Relaxed point defects in Ga2BiP (I-42d)

Each is one defect in a periodic cell, named by the atoms that it adds and removes. Nearby atoms may have rearranged, and its site needn't be the most stable one. Unless it was free, the lattice is the bulk crystal's, which may come from another functional.

One interstitial Cd atom (Bi32CdGa64P32, charge +2), relaxed in r2SCAN+rVV10:
129
Lattice="0 -11.7549 -11.5771 -11.7549 0 -11.5771 11.7549 0 -11.5771" pbc="T T T"
P 2.937 -11.753 -31.829
Ga -1.45 -10.572 -30.405
Ga -1.115 -7.428 -27.555
Ga -4.691 -10.284 -27.535
Ga 1.19 -10.288 -27.519
P 0.01 -8.842 -26.046
Ga -4.483 -7.706 -24.69
Ga -1.388 -4.02 -24.699
Ga -7.388 -10.004 -24.617
Ga -1.489 -10.009 -24.623
Ga 4.406 -10.005 -24.617
Ga 1.513 -7.677 -24.645
Cd -2.949 -5.832 -23.34
Bi -5.891 -11.752 -23.194
Bi 5.886 -11.749 -23.165
P -2.956 -8.834 -23.158
P 2.956 -8.818 -23.154
P 8.812 -8.817 -23.15
Bi 0.091 -5.865 -23.192
P -8.825 -8.821 -23.147
Ga 1.772 -10.311 -21.752
Ga -10.001 -10.311 -21.716
Ga -4.151 -10.309 -21.719
Ga 7.632 -10.286 -21.708
Ga -7.66 -7.388 -21.664
Ga 4.129 -7.324 -21.722
Ga 1.771 -4.36 -21.669
Ga -1.735 -1.435 -21.711
Ga -1.685 -7.444 -21.577
Ga -4.222 -4.287 -21.548
P -2.949 -11.751 -20.268
P 2.931 -11.749 -20.261
P 8.818 -11.747 -20.261
Bi 5.874 -8.807 -20.273
P 2.946 -5.864 -20.267
Bi 0.096 -8.866 -20.191
Bi -5.867 -8.821 -20.244
P -2.945 -5.871 -20.209
Bi -0.02 -2.931 -20.243
Ga -7.342 -10.575 -18.812
Ga -1.496 -10.573 -18.815
Ga 4.417 -10.563 -18.833
Ga -10.304 -7.073 -18.836
Ga -4.43 -7.057 -18.783
Ga 1.487 -7.013 -18.795
Ga 7.332 -7.041 -18.833
Ga -7.382 -4.735 -18.784
Ga -1.46 -4.691 -18.78
Ga 4.421 -4.673 -18.839
Ga -4.397 -1.164 -18.809
Ga 1.459 -1.178 -18.813
P -5.875 -11.749 -17.363
P -0.003 -11.738 -17.382
Bi -8.819 -8.811 -17.385
Bi -2.934 -8.807 -17.361
Bi 2.934 -8.818 -17.389
Bi 8.809 -8.812 -17.412
P 5.867 -5.864 -17.38
Bi -2.955 -2.937 -17.363
Bi 2.937 -2.938 -17.384
P -0.007 -0.004 -17.363
P -5.895 -5.88 -17.341
P 0.008 -5.869 -17.341
Ga 4.674 -7.333 -15.954
Ga -10.555 -4.412 -15.957
Ga 6.992 -4.324 -15.977
Ga -4.696 -10.275 -15.925
Ga 1.17 -10.263 -15.935
Ga -7.068 -7.371 -15.914
Ga -1.174 -7.351 -15.911
Ga -4.71 -4.398 -15.912
Ga 1.185 -4.38 -15.914
Ga -7.055 -1.479 -15.932
Ga -1.189 -1.477 -15.928
Ga 4.684 -1.464 -15.941
Bi 8.819 -5.872 -14.675
Bi -2.93 -11.748 -14.49
Bi 2.935 -11.747 -14.516
P -5.872 -8.819 -14.467
P 0.002 -8.815 -14.462
P 5.821 -8.849 -14.533
Bi -8.815 -5.868 -14.479
Bi -2.944 -5.877 -14.484
Bi 2.933 -5.881 -14.476
P -5.887 -2.933 -14.465
P -0.013 -2.932 -14.468
P 5.864 -2.91 -14.468
Bi -2.954 -0.003 -14.493
Bi 2.936 0.001 -14.485
Ga 4.364 -4.074 -13.063
Ga -1.485 -9.993 -13.031
Ga -4.395 -7.635 -13.033
Ga 1.473 -7.634 -13.02
Ga -7.357 -4.115 -13.022
Ga -1.492 -4.118 -13.034
Ga -4.4 -1.757 -13.034
Ga -10.248 -1.736 -13.039
Ga 1.465 -1.748 -13.042
Ga 7.356 -1.739 -13.045
Bi 0.006 -11.749 -11.613
Bi -5.872 -5.873 -11.601
Bi -0.013 -5.876 -11.599
Bi 5.778 -5.876 -11.6
P -8.815 -2.927 -11.572
P -2.941 -2.932 -11.574
P 2.915 -2.932 -11.577
P 8.823 -2.908 -11.576
Bi -0.015 0 -11.593
Ga 4.089 -1.432 -10.174
Ga -1.761 -7.336 -10.143
Ga -4.123 -4.414 -10.146
Ga 1.74 -4.424 -10.146
Ga -1.76 -1.462 -10.131
Ga -7.636 -1.439 -10.14
Bi -0.006 -8.822 -8.715
P -2.943 -5.874 -8.693
P 2.923 -5.88 -8.687
Bi -5.877 -2.928 -8.716
Bi -0.005 -2.943 -8.694
Bi 5.751 -2.868 -8.595
Ga -1.465 -4.708 -7.254
Ga -4.432 -1.175 -7.255
Ga 1.447 -1.181 -7.254
P 0.003 -5.883 -5.801
Bi -2.937 -2.933 -5.835
Bi 2.935 -2.919 -5.809
P 5.868 0.001 -5.8
Ga -1.194 -1.457 -4.387
P 0.06 -2.885 -2.966

One interstitial Cd atom (Bi32CdGa64P32, charge +1, atomic moments summing to 0.6 μB), relaxed in r2SCAN+rVV10:
129
Lattice="0 -11.7549 -11.5771 -11.7549 0 -11.5771 11.7549 0 -11.5771" pbc="T T T"
P -2.912 -11.753 -31.825
Ga -1.436 -10.573 -30.382
P 5.878 -11.752 -28.933
P -5.868 -11.747 -28.901
Bi -2.931 -8.823 -28.949
P 0.001 -5.884 -28.916
Ga -4.678 -10.269 -27.48
Ga 1.189 -10.271 -27.49
Ga -1.179 -7.373 -27.492
P -5.863 -8.827 -26.021
P 0.005 -8.821 -26.03
P 5.874 -8.813 -26.024
P 0.003 -2.946 -26.024
Ga -7.352 -10.004 -24.589
Ga -1.465 -10.013 -24.597
Ga 4.34 -9.962 -24.634
Ga -4.332 -7.677 -24.626
Ga 1.476 -7.63 -24.597
Ga -1.469 -4.15 -24.605
Bi 5.881 -11.656 -23.173
Bi -5.87 -5.983 -23.167
P -8.817 -8.84 -23.123
P -2.911 -8.836 -23.126
P 2.924 -8.805 -23.127
P 8.826 -8.801 -23.125
Bi 0.002 -5.885 -23.147
P -2.916 -2.969 -23.137
P 2.937 -2.944 -23.127
Ga -10.001 -10.321 -21.7
Ga -4.112 -10.312 -21.705
Ga 1.746 -10.279 -21.694
Ga 7.666 -10.271 -21.676
Ga -7.653 -7.375 -21.669
Ga -1.727 -7.363 -21.694
Ga 4.123 -7.326 -21.705
Ga 1.759 -4.427 -21.696
Ga -1.747 -1.473 -21.705
Ga -4.052 -4.522 -21.61
Bi -5.868 -8.834 -20.256
Bi 5.88 -8.81 -20.261
Bi -0.002 -2.948 -20.257
P 2.907 -11.692 -20.177
Bi 0.009 -8.822 -20.227
P -2.889 -5.953 -20.175
P -8.83 -5.894 -20.242
P 2.944 -5.88 -20.238
P 8.827 -5.874 -20.237
P 2.937 -0.011 -20.236
Bi -5.871 -2.948 -20.039
Ga -7.339 -10.577 -18.809
Ga -1.456 -10.584 -18.797
Ga 4.441 -10.546 -18.775
Ga -10.313 -7.072 -18.804
Ga -4.429 -7.092 -18.775
Ga 1.467 -7.053 -18.796
Ga 7.346 -7.063 -18.812
Ga -1.436 -4.7 -18.782
Ga 4.431 -4.701 -18.809
Ga 1.449 -1.186 -18.805
Ga -7.401 -4.766 -18.737
Ga -4.344 -1.121 -18.739
Bi -8.816 -8.818 -17.371
Bi -2.924 -8.824 -17.352
Bi 2.938 -8.813 -17.351
P 5.885 -5.889 -17.355
Bi 2.936 -2.949 -17.379
P -5.876 -5.894 -17.323
P 0.011 -5.881 -17.329
Bi -2.925 -2.95 -17.339
Bi -8.821 -2.933 -17.342
P 0.005 -0.003 -17.338
Ga 1.187 -10.278 -15.899
Ga -4.726 -10.246 -15.937
Ga -7.065 -7.372 -15.905
Ga -1.176 -7.359 -15.899
Ga 4.733 -7.387 -15.928
Ga -10.577 -4.404 -15.905
Ga -4.698 -4.4 -15.896
Ga 1.176 -4.378 -15.917
Ga 7.069 -4.397 -15.948
Ga -7.048 -1.485 -15.898
Ga -1.167 -1.484 -15.901
Ga 4.698 -1.489 -15.947
Bi -2.878 -11.663 -14.553
Bi 2.891 -5.967 -14.535
Bi -8.816 -5.879 -14.47
Bi -2.935 -5.879 -14.463
Bi 8.817 -5.879 -14.492
P 5.886 -2.942 -14.499
Bi -8.81 -0.005 -14.464
Bi -2.929 -0.009 -14.468
Bi 2.944 -0.014 -14.49
P 0.006 -8.818 -14.445
P -5.873 -2.941 -14.44
P 0.009 -2.939 -14.44
Ga 7.466 -1.689 -13.153
Ga 4.312 -4.187 -13.14
Ga -1.464 -9.971 -13
Ga 1.473 -7.666 -12.994
Ga -4.393 -7.635 -13.012
Ga -7.364 -4.122 -13.014
Ga -1.477 -4.12 -13.012
Ga -10.27 -1.764 -13.014
Ga -4.382 -1.762 -13.011
Ga 1.482 -1.743 -13.015
Bi -5.873 -5.874 -11.579
Bi 0.011 -5.875 -11.578
P 2.931 -2.924 -11.55
Bi -5.872 -0.008 -11.576
Bi 0.01 0 -11.566
Bi 11.751 -0.008 -11.58
P -2.929 -2.941 -11.548
Cd 5.9 -2.936 -11.372
Ga -1.745 -7.321 -10.121
Ga -4.114 -4.425 -10.121
Ga 1.761 -4.422 -10.123
Ga -7.634 -1.459 -10.121
Ga -1.748 -1.459 -10.116
Ga 4.071 -1.374 -10.033
Bi 0.003 -8.823 -8.694
Bi -5.873 -2.942 -8.685
Bi 0.012 -2.941 -8.68
P -2.933 -0.004 -8.661
Ga -1.442 -4.698 -7.228
Ga -4.422 -1.182 -7.234
Ga 1.445 -1.184 -7.21
Bi -2.927 -2.934 -5.804
P 0 -0.002 -5.755
Ga -1.165 -1.506 -4.348
